AgGa5S4Se4 (P-42m)

AgGa5S4Se4 was modelled from AgIn5S4Se4 (P-42m; itself a constructed crystal) by replacing In by Ga.

HSE06: hybrid DFT (our DFT code), gave the structure
r2SCAN: meta-GGA DFT (our DFT code), relaxed for itself
PET-OMat-S: machine-learned potential, relaxed for itself

Computing times, on virtual CPUs of a shared AMD EPYC server
Method | k-points | One run
HSE06 (our DFT code) | 3×3×2 | 70 s on 2 CPUs
r2SCAN (our DFT code) | 4×4×2 | 51 s on 1 CPU
OFR2 (VASP) | 4×4×2 | not given
r2SCAN+D3(BJ)-ATM (our DFT code) | 4×4×2 | 32 s on 1 CPU
DD-PBE0 (our DFT code) | 3×3×1 | 67 s on 1 CPU
PET-OMat-S | n/a | under 1 s on 1 CPU
One run is the wall time to compute the 14-atom cell from scratch, at fixed geometry with those k-points, plus any analysis of its bands, orbitals and charges, which differs between methods. One run of DD-PBE0 (our DFT code) leaves out the run for its permittivity. Semilocal runs correct the energies, forces and stresses of HSE06 (our DFT code) for a coarse k-mesh, and a single run's time leaves them out.

The formation energy's elemental references include the S8 molecule. The HSE06 k-mesh is coarse, which can put its gap about 0.05 eV off.

data_AgGa5S4Se4
_symmetry_space_group_name_H-M 'P-42m'
_symmetry_Int_Tables_number 111
_cell_length_a 5.377
_cell_length_b 5.377
_cell_length_c 11.543
_cell_angle_alpha 90
_cell_angle_beta 90
_cell_angle_gamma 90
loop_
_atom_site_label
_atom_site_fract_x
_atom_site_fract_y
_atom_site_fract_z
S1 0.2443 0.2443 0.606
Se1 0.2654 0.2654 0.1487
Ag1 0 0 0
Ga1 0.5 0.5 0.5
Ga2 0 0.5 0.2709

Ag has 4 Se at 2.65 Å.

Property | HSE06 | r2SCAN | PET-OMat-S
Band gap (eV) | 1.48 | 0.94 | n/a
Formation energy (eV/atom) | −0.699 | −0.709 | −0.575
Volume per atom (Å³) | 23.84 | 23.51 | 24.39
Bulk modulus (GPa) | n/a | n/a | 30
Harmonic-mean electron mass (m_e) | n/a | 0.208 | n/a
Harmonic-mean hole mass (m_e) | n/a | 0.82 | n/a

In HSE06 the gap is indirect. Local-orbital BLYP in the program SIESTA disagrees on the band gap, giving 0.26 eV. PBEsol+D3 in the program GPAW disagrees on the band gap, giving 0.47 eV.

At 0 K, HSE06 finds no imaginary vibration at the zone centre.